Relaxed point defects in Bi2Ti5O13 (P-1)

Each is one defect in a periodic cell, named by the atoms that it adds and removes. Nearby atoms may have rearranged, and its site needn't be the most stable one. Unless it was free, the lattice is the bulk crystal's, which may come from another functional.

Bi in place of one O atom (Bi13O77Ti30, charge +1), loosely relaxed in r2SCAN+rVV10:
120
Lattice="-8.499 3.6607 -0.035 5.6368 7.3425 0.0325 1.1205 4.2121 -17.3605" pbc="T T T"
O -3.801 10.757 -16.755
O -2.9 7.072 -16.645
O 3.768 10.753 -16.635
Ti -3.04 9.001 -16.523
Ti 4.377 8.948 -16.328
Ti 3.427 12.636 -16.309
Ti -1.206 13.355 -16.054
Ti 0.671 6.004 -15.994
Ti -0.181 9.72 -15.903
O -0.432 11.612 -15.682
O -7.145 7.897 -15.642
O 0.492 7.921 -15.616
O -4.255 8.822 -15.075
O -2.737 12.637 -15.029
O -0.965 5.791 -14.947
O 3.14 8.734 -14.889
O -1.851 9.417 -14.938
O 2.27 12.15 -14.887
O -5.537 6.378 -14.474
O 1.774 6.231 -14.176
Ti -5.643 8.266 -14.185
O 0.822 9.985 -14.184
Ti 1.492 8.051 -13.975
Ti 0.471 11.974 -14.016
Bi -2.129 7.272 -13.464
Bi -3.038 10.955 -13.46
Bi 3.064 10.6 -13.423
Bi 0.272 3.725 -13.268
O -0.107 7.767 -12.815
O -1.057 11.56 -12.826
O -4.994 8.407 -12.478
O 2.429 8.5 -12.355
O 1.439 12.12 -12.357
O -2.419 9.115 -12.021
O -1.788 5.733 -11.929
O 5.191 9.2 -11.947
Bi -0.447 9.542 -11.289
Bi 0.311 5.839 -11.191
Bi -1.327 13.099 -11.052
Ti -3.299 5.082 -10.756
Ti -4.294 8.712 -10.784
Ti 3.29 8.683 -10.69
O -4.324 10.648 -10.645
O 3.181 10.653 -10.611
O -3.57 6.974 -10.45
O 0.274 3.904 -9.909
O -5.827 8.415 -9.868
O -1.613 11.205 -9.908
O -0.786 7.913 -9.832
O 1.832 8.334 -9.71
O 0.839 11.978 -9.73
O -1.933 5.406 -9.229
O 4.588 9.04 -9.158
O -3.096 9.033 -9.106
Ti -1.426 3.574 -8.929
Ti -2.419 7.269 -8.889
Ti -3.346 10.887 -8.884
Ti 1.526 4.316 -8.396
Ti 0.542 7.97 -8.371
Ti -0.353 11.612 -8.333
O -6.385 6.172 -8.218
O 1.12 6.18 -8.114
O 0.221 9.844 -8.092
O -2.697 3.24 -7.608
O -3.608 6.826 -7.535
O 3.866 6.968 -7.54
O -0.169 3.865 -7.409
O -1.123 7.513 -7.369
O -2.08 11.198 -7.404
O -5.007 4.573 -6.703
O 2.584 4.588 -6.75
O 1.568 8.251 -6.668
Ti -5.092 6.518 -6.555
Ti 2.439 6.525 -6.528
Ti 1.52 10.183 -6.527
Bi -0.37 2.007 -6.003
Bi -1.32 5.668 -6.014
Bi -2.279 9.322 -5.962
O -6.847 6.083 -5.382
O 0.702 6.051 -5.332
O -0.263 9.752 -5.319
O -3.242 3.021 -4.955
O -4.225 6.693 -4.948
O 3.326 6.675 -4.922
O -0.634 3.757 -4.576
O -1.581 7.434 -4.589
O -2.546 11.125 -4.603
Bi -6.214 4.394 -3.976
Bi 0.395 8.065 -3.952
Bi 1.328 4.392 -3.924
Ti -2.356 3.309 -3.343
Ti -3.324 6.962 -3.339
Ti 4.217 6.981 -3.318
O -1.527 1.553 -3.188
O -2.472 5.227 -3.182
O -3.399 8.899 -3.235
O 1.236 2.253 -2.514
O 0.308 5.935 -2.502
O -0.644 9.581 -2.523
O -3.788 2.89 -2.313
O -4.781 6.615 -2.331
O 2.803 6.569 -2.271
O -1.052 3.63 -1.815
O -2.035 7.291 -1.801
O -2.957 10.971 -1.849
Ti -2.337 9.186 -1.58
Ti -0.431 1.841 -1.548
Ti -1.338 5.523 -1.54
Ti -5.039 2.584 -0.994
Ti -6.025 6.277 -0.997
Ti 1.562 6.275 -0.929
O -5.336 4.47 -0.726
O 2.138 4.464 -0.628
O 1.222 8.137 -0.619
O -1.639 1.477 -0.059
O -3.561 8.911 -0.099
O -1.12 9.497 -0.083
O 0.783 2.135 -0.037
O -2.524 5.147 -0.046
O -0.144 5.83 -0.037

Bi in place of one O atom (Bi13O77Ti30, charge +3), loosely relaxed in r2SCAN+rVV10:
120
Lattice="-8.499 3.6607 -0.035 5.6368 7.3425 0.0325 1.1205 4.2121 -17.3605" pbc="T T T"
O -2.884 7.087 -16.67
O -3.841 10.768 -16.673
O 3.76 10.777 -16.636
Ti -3.052 9.006 -16.487
Ti 4.326 8.962 -16.286
Ti 3.361 12.638 -16.291
Ti -1.23 13.366 -16.058
Ti 0.648 6.066 -16.036
Ti -0.219 9.752 -15.905
O 0.428 7.947 -15.615
O -0.475 11.65 -15.64
O 1.23 4.238 -15.521
O -4.291 8.691 -15.077
O -0.984 5.797 -14.911
O 3.066 8.765 -14.901
O -1.889 9.424 -14.927
O 2.188 12.197 -14.897
O -2.782 12.813 -14.923
O -5.786 6.4 -14.267
O 1.767 6.27 -14.224
Ti -5.693 8.314 -14.132
O 0.769 10.001 -14.135
Ti 1.427 8.044 -13.973
Ti 0.415 12.025 -13.966
Bi 0.034 3.824 -13.557
Bi -3.056 10.888 -13.455
Bi -2.109 7.103 -13.371
Bi 2.897 10.532 -13.365
O -0.12 7.768 -12.775
O -1.073 11.512 -12.772
O 2.422 8.44 -12.362
O -5.053 8.502 -12.445
O 1.49 12.201 -12.373
O -1.391 5.433 -12.058
O 5.129 9.224 -12.051
O -2.427 9.155 -12.038
Bi -0.494 9.612 -11.28
Bi 0.452 6.051 -11.052
Bi -1.477 13.173 -11.077
Ti -4.225 8.679 -10.791
Ti -3.323 5.032 -10.702
O -3.331 6.963 -10.661
Ti 3.308 8.65 -10.697
O -4.303 10.613 -10.638
O 3.128 10.603 -10.595
O 0.291 4.025 -9.951
O -0.647 7.667 -9.951
O -1.6 11.27 -9.934
O -5.681 8.29 -9.793
O 1.866 8.233 -9.726
O 0.845 12.037 -9.735
O -1.967 5.359 -9.231
O -2.927 9.018 -9.201
O 4.673 9.043 -9.235
Ti -1.399 3.553 -8.933
Ti -2.373 7.229 -8.895
Ti -3.323 10.864 -8.9
Ti 1.56 4.305 -8.388
Ti 0.59 7.983 -8.328
Ti -0.38 11.625 -8.319
O -6.424 6.141 -8.199
O 1.137 6.155 -8.175
O 0.238 9.834 -8.179
O -3.656 6.841 -7.65
O 3.876 6.916 -7.611
O 2.957 10.524 -7.615
O -0.158 3.845 -7.427
O -1.109 7.52 -7.423
O -2.063 11.16 -7.41
O -4.98 4.564 -6.731
O 2.582 4.576 -6.736
O 1.6 8.238 -6.686
Ti -5.068 6.511 -6.554
Ti 2.476 6.504 -6.524
Ti 1.547 10.186 -6.531
Bi -0.337 2.016 -5.978
Bi -1.277 5.649 -5.973
Bi -2.261 9.32 -5.925
O -6.805 6.079 -5.361
O 0.747 6.064 -5.333
O -0.223 9.75 -5.322
O -3.187 3.045 -4.994
O -4.148 6.71 -4.997
O 3.395 6.684 -4.961
O -0.606 3.782 -4.574
O -1.551 7.431 -4.577
O -2.518 11.12 -4.58
Bi -6.195 4.387 -3.95
Bi 1.363 4.398 -3.899
Bi 0.408 8.07 -3.921
Ti -2.366 3.314 -3.333
Ti -3.317 6.966 -3.333
Ti 4.216 6.984 -3.304
O -1.515 1.564 -3.199
O -2.481 5.229 -3.174
O -3.401 8.904 -3.222
O 1.231 2.265 -2.487
O 0.3 5.924 -2.488
O -0.665 9.577 -2.499
O -3.825 2.873 -2.358
O -4.802 6.637 -2.356
O 2.768 6.584 -2.302
O -1.08 3.63 -1.8
O -2.041 7.296 -1.797
O -2.994 10.967 -1.822
Ti -0.442 1.841 -1.555
Ti -2.346 9.184 -1.571
Ti -1.345 5.523 -1.533
Ti -5.048 2.606 -0.987
Ti -6.014 6.286 -0.987
Ti 1.549 6.286 -0.922
O -5.31 4.5 -0.736
O 2.143 4.479 -0.603
O 1.191 8.149 -0.607
O -1.661 1.508 -0.052
O -3.565 8.862 -0.064
O 0.79 2.119 -0.02
O -2.543 5.185 -0.03
O -0.157 5.85 -0.018
O -1.14 9.58 -0.045

Bi in place of one O atom (Bi13O77Ti30, charge +5), loosely relaxed in r2SCAN+rVV10:
120
Lattice="-8.499 3.6607 -0.035 5.6368 7.3425 0.0325 1.1205 4.2121 -17.3605" pbc="T T T"
O -3.769 10.783 -16.708
O -2.882 7.092 -16.636
O 3.659 10.744 -16.586
Ti -3.013 8.994 -16.491
Ti 4.294 8.93 -16.338
Ti 3.291 12.63 -16.32
Ti 0.633 6.053 -16.095
Ti -1.265 13.386 -16.047
Ti -0.227 9.753 -15.919
O 0.363 7.879 -15.565
O 1.363 4.295 -15.519
O -0.633 11.647 -15.526
O -4.238 8.854 -15.024
O 2.057 12.268 -14.977
O -0.97 5.465 -14.89
O 3.019 8.568 -14.949
O -1.829 9.339 -14.93
O -2.949 13.133 -14.903
O -5.833 6.43 -14.155
Ti -5.622 8.34 -14.168
O 0.876 10.017 -14.226
O 1.627 6.165 -13.987
Ti 1.364 7.974 -13.95
Ti 0.39 12.058 -13.925
Bi 2.915 10.479 -13.685
Bi 0.024 4.015 -13.633
Bi -3.013 10.893 -13.479
Bi -2.152 7.194 -13.174
O -0.137 7.845 -12.753
O -1.037 11.474 -12.733
O -5.114 8.474 -12.433
O 2.336 8.733 -12.408
O 1.63 11.89 -12.434
O -1.27 5.454 -12.062
O 5.011 9.106 -12.096
O -2.428 9.198 -12.04
Bi -0.425 9.719 -11.256
Bi 0.525 6.15 -10.976
Bi -1.761 13.136 -10.872
O -3.271 6.938 -10.82
Ti -4.256 8.663 -10.788
Ti 3.334 8.699 -10.775
Ti -3.318 4.989 -10.724
O -4.366 10.6 -10.624
O 3.192 10.609 -10.529
O 0.264 4.158 -9.923
O -0.634 7.652 -9.942
O -1.595 11.162 -9.924
O -5.658 8.232 -9.773
O 1.888 8.261 -9.766
O 0.815 12.031 -9.813
O 4.886 9.084 -9.378
O -2.047 5.342 -9.19
O -2.973 8.986 -9.215
Ti -1.402 3.578 -8.902
Ti -2.353 7.22 -8.878
Ti -3.344 10.816 -8.898
Ti 1.565 4.311 -8.364
Ti 0.625 8.001 -8.342
Ti -0.368 11.62 -8.314
O -6.456 6.126 -8.229
O 1.174 6.177 -8.195
O 0.273 9.843 -8.189
O -3.674 6.858 -7.679
O 3.858 7.02 -7.61
O 3.02 10.396 -7.596
O -0.139 3.862 -7.406
O -1.109 7.529 -7.444
O -2.052 11.141 -7.424
O -4.937 4.569 -6.766
O 2.597 4.588 -6.734
O 1.57 8.232 -6.656
Ti -5.054 6.513 -6.546
Ti 2.475 6.512 -6.509
Ti 1.56 10.176 -6.523
Bi -0.323 1.996 -5.993
Bi -1.275 5.623 -5.945
Bi -2.255 9.305 -5.924
O -6.782 6.068 -5.371
O 0.753 6.062 -5.328
O -0.218 9.764 -5.323
O -3.203 3.068 -4.981
O -4.121 6.718 -5.011
O 3.398 6.679 -4.955
O -0.595 3.772 -4.58
O -1.534 7.439 -4.576
O -2.513 11.112 -4.574
Bi -6.176 4.358 -3.964
Bi 1.382 4.365 -3.905
Bi 0.434 8.05 -3.937
Ti -2.358 3.32 -3.332
Ti -3.298 6.969 -3.336
Ti 4.233 6.982 -3.306
O -1.513 1.566 -3.199
O -2.446 5.238 -3.195
O -3.397 8.901 -3.208
O 1.238 2.272 -2.485
O 0.312 5.934 -2.488
O -0.66 9.577 -2.475
O -4.786 6.603 -2.366
O -3.813 2.91 -2.328
O 2.791 6.592 -2.281
O -1.067 3.637 -1.801
O -2.041 7.296 -1.79
O -2.987 10.968 -1.808
Ti -0.428 1.847 -1.587
Ti -2.345 9.181 -1.56
Ti -1.333 5.526 -1.547
Ti -5.063 2.614 -1.007
Ti -5.99 6.269 -1.007
Ti 1.547 6.283 -0.949
O -5.328 4.488 -0.695
O 2.142 4.47 -0.626
O 1.194 8.154 -0.625
O -1.684 1.534 -0.055
O 0.795 2.119 -0.013
O -2.535 5.191 -0.043
O -0.164 5.857 -0.001
O -3.582 8.86 -0.046
O -1.151 9.551 -0.005

Bi in place of one O atom (Bi13O77Ti30, charge -1), loosely relaxed in r2SCAN+rVV10:
120
Lattice="-8.499 3.6607 -0.035 5.6368 7.3425 0.0325 1.1205 4.2121 -17.3605" pbc="T T T"
O -2.841 7.093 -16.716
O -3.822 10.773 -16.689
O 3.79 10.789 -16.644
Ti -3.007 9.017 -16.547
Ti 4.428 9.002 -16.313
Ti 3.467 12.657 -16.311
Ti 0.739 6.075 -16.032
Ti -1.167 13.411 -16.029
O -6.947 7.994 -15.874
Ti -0.158 9.767 -15.917
O 0.537 7.995 -15.679
O -0.397 11.653 -15.688
O -4.112 8.703 -15.066
O -0.913 5.896 -15.02
O -1.776 9.363 -14.983
O -2.695 12.763 -15.019
O 3.238 8.851 -14.813
O 2.347 12.221 -14.832
O -5.583 6.399 -14.442
O 1.988 6.4 -14.42
Ti -5.651 8.33 -14.287
O 0.847 10.026 -14.215
Ti 1.511 8.154 -14.005
Ti 0.558 11.988 -14.015
Bi -2.123 7.272 -13.51
Bi -3.068 10.938 -13.535
Bi 3.317 10.612 -13.276
Bi 0.439 4.063 -13.215
O -0.105 7.746 -12.868
O -1.101 11.545 -12.854
O -5.048 8.486 -12.516
O 2.333 8.463 -12.315
O 1.385 12.158 -12.32
O -2.481 9.145 -12.021
O -1.804 5.744 -11.925
O 4.905 8.841 -11.949
Bi -0.519 9.67 -11.278
Bi -1.638 13.24 -11.195
Bi 0.269 5.998 -11.147
Ti -4.376 8.662 -10.822
Ti -3.352 5.085 -10.748
Ti 3.268 8.621 -10.703
O 3.183 10.636 -10.652
O -3.594 6.963 -10.454
O 4.003 6.879 -10.447
O 0.18 3.996 -9.856
O -5.905 8.287 -9.917
O -0.864 7.986 -9.806
O -1.635 10.964 -9.809
O 1.778 8.382 -9.658
O 0.864 11.894 -9.667
O -1.992 5.391 -9.215
O 4.627 9.028 -9.212
O -3.232 8.967 -8.984
Ti -1.475 3.55 -8.95
Ti -2.454 7.266 -8.869
Ti -3.374 10.833 -8.874
Ti 1.475 4.31 -8.407
Ti 0.506 8.004 -8.367
Ti -0.429 11.626 -8.381
O -6.413 6.168 -8.172
O 1.119 6.184 -8.123
O 0.137 9.838 -8.005
O 2.897 10.539 -7.588
O -3.619 6.764 -7.491
O 3.844 7.041 -7.479
O -0.218 3.856 -7.387
O -1.155 7.475 -7.361
O -2.144 11.265 -7.36
O 2.574 4.598 -6.756
O -5.059 4.564 -6.684
Ti -5.131 6.501 -6.567
O 1.516 8.246 -6.628
Ti 2.41 6.524 -6.537
Ti 1.471 10.192 -6.532
Bi -0.39 1.918 -6.038
Bi -1.34 5.576 -6.034
Bi -2.271 9.265 -5.975
O -6.891 6.08 -5.382
O 0.667 6.034 -5.346
O -0.285 9.737 -5.301
O -3.275 3.069 -4.958
O -4.299 6.73 -4.92
O 3.27 6.686 -4.896
O -0.644 3.762 -4.579
O -1.597 7.425 -4.611
O -2.554 11.106 -4.61
Bi -6.206 4.326 -3.974
Bi 1.345 4.312 -3.953
Bi 0.4 7.987 -3.975
Ti -2.354 3.323 -3.368
Ti -3.324 6.975 -3.365
Ti 4.223 6.983 -3.337
O -3.393 8.913 -3.252
O -1.518 1.569 -3.221
O -2.472 5.246 -3.209
O 1.269 2.283 -2.54
O 0.335 5.967 -2.527
O -0.636 9.624 -2.549
O -3.778 2.917 -2.32
O -4.733 6.647 -2.282
O 2.838 6.603 -2.248
O -2.922 10.993 -1.871
O -1.047 3.656 -1.846
O -1.997 7.318 -1.849
Ti -0.425 1.854 -1.576
Ti -1.319 5.545 -1.57
Ti -2.319 9.195 -1.579
Ti -5.025 2.587 -1.004
Ti -6 6.304 -0.99
Ti 1.578 6.291 -0.936
O -5.354 4.488 -0.717
O 2.188 4.503 -0.615
O 1.248 8.155 -0.63
O -1.599 1.484 -0.101
O 0.779 2.261 -0.111
O -2.517 5.228 -0.09
O -0.125 5.854 -0.078
O -3.536 8.929 -0.102
O -1.081 9.44 -0.115

Bi in place of one O atom (Bi13O77Ti30, charge +4, atomic moments summing to 0.8 μB), loosely relaxed in r2SCAN+rVV10:
120
Lattice="-8.499 3.6607 -0.035 5.6368 7.3425 0.0325 1.1205 4.2121 -17.3605" pbc="T T T"
O -2.873 7.094 -16.662
O -3.805 10.771 -16.706
O 3.7 10.758 -16.568
Ti -3.041 8.995 -16.499
Ti 4.308 8.936 -16.311
Ti 3.321 12.643 -16.289
Ti 0.633 6.056 -16.064
Ti -1.268 13.376 -16.05
Ti -0.237 9.759 -15.925
O 0.362 7.913 -15.593
O -0.564 11.651 -15.581
O 1.267 4.255 -15.513
O -4.298 8.742 -15.092
O -0.982 5.644 -14.876
O 3.019 8.631 -14.949
O -1.885 9.395 -14.936
O 2.088 12.259 -14.947
O -2.872 12.92 -14.915
O -5.838 6.411 -14.18
O 0.804 10.008 -14.188
O 1.7 6.225 -14.12
Ti -5.67 8.321 -14.148
Ti 1.372 8.006 -13.979
Ti 0.362 12.039 -13.93
Bi 0.038 3.948 -13.559
Bi 2.865 10.505 -13.604
Bi -3.065 10.888 -13.484
Bi -2.126 7.142 -13.277
O -0.135 7.792 -12.776
O -1.087 11.477 -12.75
O -5.058 8.509 -12.454
O 2.346 8.627 -12.386
O 1.565 11.974 -12.404
O -1.317 5.441 -12.051
O 5.019 9.182 -12.106
O -2.426 9.164 -12.043
Bi -0.467 9.691 -11.289
Bi 0.514 6.132 -11.017
Bi -1.733 13.156 -10.895
Ti -4.231 8.665 -10.797
Ti 3.327 8.689 -10.765
Ti -3.324 5.003 -10.713
O -3.295 6.941 -10.741
O -4.327 10.614 -10.639
O 3.175 10.61 -10.537
O 0.267 4.148 -9.926
O -0.626 7.649 -9.941
O -1.584 11.167 -9.925
O -5.668 8.264 -9.793
O 0.826 12.033 -9.778
O 1.908 8.251 -9.732
O 4.886 9.086 -9.372
O -2.031 5.34 -9.178
O -2.961 8.998 -9.202
Ti -1.4 3.573 -8.907
Ti -2.355 7.22 -8.883
Ti -3.334 10.829 -8.9
Ti 1.576 4.315 -8.374
Ti 0.62 7.993 -8.343
Ti -0.363 11.616 -8.315
O -6.443 6.133 -8.224
O 1.171 6.173 -8.173
O 0.27 9.838 -8.177
O -3.664 6.862 -7.666
O 3.863 7.017 -7.612
O 3.021 10.395 -7.598
O -0.135 3.859 -7.41
O -1.106 7.53 -7.433
O -2.052 11.153 -7.418
O -4.932 4.568 -6.762
O 2.608 4.589 -6.739
O 1.574 8.231 -6.652
Ti -5.051 6.511 -6.546
Ti 2.48 6.512 -6.512
Ti 1.562 10.174 -6.523
Bi -0.317 2.001 -5.994
Bi -1.264 5.63 -5.956
Bi -2.246 9.305 -5.927
O -6.778 6.071 -5.366
O 0.759 6.058 -5.323
O -0.213 9.766 -5.318
O -3.192 3.067 -4.984
O -4.12 6.715 -5.007
O 3.4 6.683 -4.952
O -0.591 3.775 -4.575
O -1.528 7.439 -4.576
O -2.509 11.114 -4.575
Bi -6.181 4.362 -3.945
Bi 1.381 4.367 -3.891
Bi 0.438 8.053 -3.929
Ti -2.357 3.318 -3.329
Ti -3.303 6.97 -3.33
Ti 4.234 6.985 -3.304
O -1.509 1.567 -3.194
O -2.45 5.238 -3.186
O -3.393 8.904 -3.214
O 1.232 2.278 -2.486
O 0.318 5.938 -2.48
O -0.655 9.573 -2.487
O -4.792 6.62 -2.365
O -3.811 2.894 -2.339
O 2.796 6.598 -2.274
O -1.067 3.637 -1.796
O -2.039 7.298 -1.79
O -2.973 10.973 -1.819
Ti -0.432 1.845 -1.564
Ti -2.339 9.185 -1.561
Ti -1.333 5.527 -1.54
Ti -5.055 2.604 -0.998
Ti -6.004 6.278 -1
Ti 1.556 6.289 -0.931
O -5.326 4.49 -0.73
O 2.142 4.478 -0.625
O 1.199 8.152 -0.611
O -1.672 1.513 -0.051
O -3.583 8.874 -0.063
O 0.793 2.121 -0.009
O -2.543 5.189 -0.047
O -0.162 5.858 -0.002
O -1.147 9.56 -0.019

Bi in place of one Ti atom (Bi13O78Ti29, charge +1), loosely relaxed in r2SCAN+rVV10:
120
Lattice="-8.499 3.6607 -0.035 5.6368 7.3425 0.0325 1.1205 4.2121 -17.3605" pbc="T T T"
O -1.522 9.373 -17.363
O -2.479 13.048 -17.359
O -2.934 7.079 -16.729
O -3.883 10.741 -16.727
O 3.666 10.741 -16.692
Ti -3.227 8.939 -16.4
Ti 4.314 8.957 -16.367
Ti 3.257 12.595 -16.422
Bi 0.638 6.064 -15.877
Ti -0.331 9.783 -15.911
Ti -1.255 13.343 -15.91
O -0.593 11.617 -15.575
O -7.153 7.846 -15.537
O 0.344 8.049 -15.507
O -4.456 8.63 -15.055
O 2.092 12.301 -15.055
O 3.083 8.666 -15.014
O -1.995 9.372 -14.894
O -2.927 12.956 -14.878
O -1.124 5.623 -14.849
O 0.775 10.027 -14.165
O -0.159 13.658 -14.167
O 1.796 6.359 -14.127
Ti -5.862 8.193 -13.982
Ti 0.669 11.928 -13.967
Ti 1.647 8.345 -13.943
Bi -3.029 10.782 -13.417
Bi 4.533 10.756 -13.357
Bi -2.096 7.125 -13.321
O 0.854 4.117 -12.757
O -1.061 11.461 -12.765
O -0.107 7.787 -12.747
O -5.016 8.528 -12.399
O 2.508 8.614 -12.36
O 1.574 12.235 -12.393
O -1.453 5.467 -11.984
O -2.403 9.142 -11.995
O 5.138 9.141 -11.949
Bi 0.575 5.831 -11.323
Bi -0.377 9.504 -11.295
Bi -1.336 13.168 -11.3
Ti -3.243 5.021 -10.765
Ti -4.191 8.697 -10.743
Ti 3.357 8.705 -10.705
O -3.323 6.968 -10.634
O -4.301 10.633 -10.614
O 3.254 10.645 -10.576
O 0.31 4.037 -9.93
O -0.641 7.702 -9.93
O -1.6 11.359 -9.938
O -5.663 8.312 -9.788
O 1.88 8.324 -9.753
O 0.914 11.994 -9.775
O -1.964 5.373 -9.173
O -2.912 9.04 -9.178
O 4.636 9.048 -9.14
Ti -1.371 3.586 -8.921
Ti -2.323 7.242 -8.926
Ti -3.281 10.913 -8.92
Ti 1.558 4.297 -8.412
Ti 0.606 7.965 -8.41
Ti -0.346 11.635 -8.415
O -6.356 6.165 -8.219
O 1.197 6.175 -8.178
O 0.242 9.843 -8.183
O -2.648 3.222 -7.603
O -3.613 6.892 -7.62
O 3.945 6.896 -7.564
O -0.124 3.85 -7.41
O -1.078 7.512 -7.415
O -2.028 11.176 -7.419
O -4.975 4.575 -6.768
O 2.569 4.578 -6.731
O 1.627 8.251 -6.73
Ti -5.063 6.517 -6.613
Ti 2.478 6.52 -6.577
Ti 1.526 10.191 -6.58
Bi -0.395 2.054 -6.007
Bi -1.341 5.716 -6.012
Bi -2.299 9.387 -6.021
O -6.852 6.074 -5.396
O 0.692 6.09 -5.355
O -0.261 9.745 -5.357
O -3.263 3.021 -4.992
O 3.342 6.628 -4.956
O -4.188 6.66 -5.003
O -0.664 3.776 -4.59
O -1.618 7.433 -4.578
O -2.572 11.098 -4.594
Bi -6.246 4.433 -4.002
Bi 1.299 4.452 -3.957
Bi 0.337 8.119 -3.936
Ti -2.443 3.306 -3.356
Ti -3.355 6.961 -3.37
Ti 4.159 6.934 -3.323
O -2.542 5.209 -3.181
O -3.493 8.868 -3.179
O 4.051 8.879 -3.202
O 1.168 2.223 -2.527
O 0.21 5.869 -2.496
O -0.752 9.555 -2.498
O -3.904 2.869 -2.376
O -4.852 6.561 -2.405
O 2.68 6.579 -2.338
O -1.169 3.603 -1.812
O -2.115 7.267 -1.788
O -3.072 10.928 -1.813
Ti -0.514 1.813 -1.635
Ti -1.463 5.483 -1.5
Ti -2.417 9.149 -1.5
Ti -5.152 2.609 -1.015
Ti 1.45 6.236 -0.981
Ti -6.033 6.269 -1.029
O -5.421 4.464 -0.725
O 2.119 4.468 -0.683
O 1.114 8.122 -0.683
O -1.759 1.487 -0.114
O 0.748 2.16 -0.133
O -0.247 5.835 -0.022
O -1.2 9.501 -0.022

Bi in place of one Ti atom (Bi13O78Ti29, charge -1), loosely relaxed in r2SCAN+rVV10:
120
Lattice="-8.499 3.6607 -0.035 5.6368 7.3425 0.0325 1.1205 4.2121 -17.3605" pbc="T T T"
O -0.494 5.608 -17.359
O -2.467 13.143 -17.366
O -1.483 9.416 -17.312
O -2.791 6.95 -17.017
O -3.879 10.9 -16.918
O 3.584 10.751 -16.734
Ti 4.321 9.024 -16.422
Ti 3.402 12.607 -16.423
Bi -3.407 8.885 -16.236
Ti 0.706 6.066 -15.885
Ti -0.247 9.757 -15.888
Ti -1.23 13.44 -15.888
O 0.389 7.939 -15.579
O -6.945 8.008 -15.622
O -0.595 11.651 -15.576
O 2.112 12.473 -15.074
O 3.143 8.591 -15.042
O -2.953 13.165 -14.953
O -0.987 5.622 -14.936
O -1.804 9.351 -14.72
O 0.915 10.059 -14.267
O 1.736 6.347 -14.16
O -4.301 8.614 -14.166
O -0.249 13.657 -14.106
Ti 1.658 8.268 -14.028
Ti 0.697 11.954 -14.037
Ti -6.019 8.225 -13.85
Bi -2.018 7.108 -13.411
Bi -2.998 10.689 -13.352
Bi 4.424 10.732 -13.363
O 0.706 4.114 -12.786
O -0.076 7.835 -12.768
O -1.015 11.394 -12.73
O 2.516 8.592 -12.403
O 1.562 12.231 -12.41
O -1.484 5.482 -11.991
O -5.558 8.527 -12.003
O -2.465 9.085 -11.954
O 5.131 9.135 -11.971
Bi 0.578 5.787 -11.293
Bi -0.388 9.476 -11.289
Bi -1.332 13.136 -11.344
Ti -3.247 5.028 -10.799
Ti -4.279 8.677 -10.704
Ti 3.334 8.691 -10.745
O -3.389 6.964 -10.614
O -4.299 10.626 -10.632
O 3.257 10.641 -10.62
O 0.375 4.014 -9.914
O -0.659 7.688 -9.921
O -1.61 11.385 -9.937
O 1.855 8.315 -9.777
O 0.914 11.982 -9.775
O -5.522 8.345 -9.455
O -1.946 5.372 -9.211
O 4.621 9.043 -9.168
O -2.877 9.053 -9.157
Ti -1.388 3.567 -8.93
Ti -2.348 7.24 -8.926
Ti -3.288 10.904 -8.919
Ti 1.546 4.284 -8.35
Ti 0.592 7.955 -8.41
Ti -0.345 11.635 -8.424
O -6.39 6.145 -8.16
O 0.195 9.827 -8.183
O 1.154 6.165 -8.144
O -3.645 6.878 -7.65
O 2.911 10.548 -7.697
O 3.905 6.89 -7.609
O -0.176 3.832 -7.389
O -1.098 7.507 -7.403
O -2.043 11.184 -7.411
O -4.962 4.563 -6.782
O 1.619 8.249 -6.741
O 2.542 4.566 -6.63
Ti -5.061 6.5 -6.585
Ti 2.48 6.518 -6.56
Ti 1.53 10.185 -6.573
Bi -0.361 2.025 -5.971
Bi -1.333 5.703 -5.99
Bi -2.232 9.371 -6.012
O -6.815 6.051 -5.35
O 0.7 6.096 -5.345
O -0.203 9.747 -5.342
O -3.104 3.037 -5.097
O -4.096 6.637 -5.044
O 3.384 6.735 -4.988
O -0.621 3.781 -4.569
O -1.592 7.434 -4.572
O -2.544 11.095 -4.584
Bi -6.25 4.425 -3.868
Bi 1.343 4.427 -3.924
Bi 0.387 8.067 -3.922
Ti -2.399 3.293 -3.376
Ti -3.353 6.969 -3.364
Ti 4.195 6.971 -3.326
O -1.561 1.549 -3.193
O -2.556 5.2 -3.163
O -3.49 8.878 -3.184
O 1.09 2.313 -2.563
O -3.957 2.822 -2.59
O -0.788 9.48 -2.566
O 0.164 5.868 -2.531
O -4.918 6.606 -2.526
O 2.689 6.572 -2.409
O -1.245 3.58 -1.752
O -2.171 7.256 -1.765
O -3.016 10.955 -1.837
Ti -0.509 1.822 -1.493
Ti -1.496 5.474 -1.464
Ti -2.412 9.152 -1.495
Ti -5.145 2.581 -1.146
O -5.567 4.432 -1.067
Ti -6.105 6.317 -1.105
Ti 1.416 6.281 -1.048
O 2.055 4.497 -0.807
O 1.089 8.096 -0.843
O 0.736 2.194 -0.043
O -0.228 5.834 -0.03
O -1.163 9.502 -0.041
